Relaxed structures from a DFT study of the gas-phase oxidative addition PtCl2(CO)2 + CH4 → PtH(CH3)Cl2(CO)2

They can include metastable forms and fragments. Learned potentials proposed many of the starting structures.

A free molecule (3 C, 2 Cl, 4 H, 2 O and 1 Pt atoms, singlet), relaxed in ωB97X-D3(BJ):
12
pbc="F F F"
Pt 0.326 -0.123 -0.278
C -0.62 -0.453 1.526
H -0.456 0.419 2.171
H -1.69 -0.614 1.336
H -0.204 -1.347 2.004
C -1.03 1.47 -0.668
O -1.786 2.293 -0.785
C 1.437 0.008 -2.041
O 2.093 -0.002 -2.953
Cl 1.808 1.317 0.784
Cl -1.102 -1.67 -1.259
H 1.222 -1.297 0.162
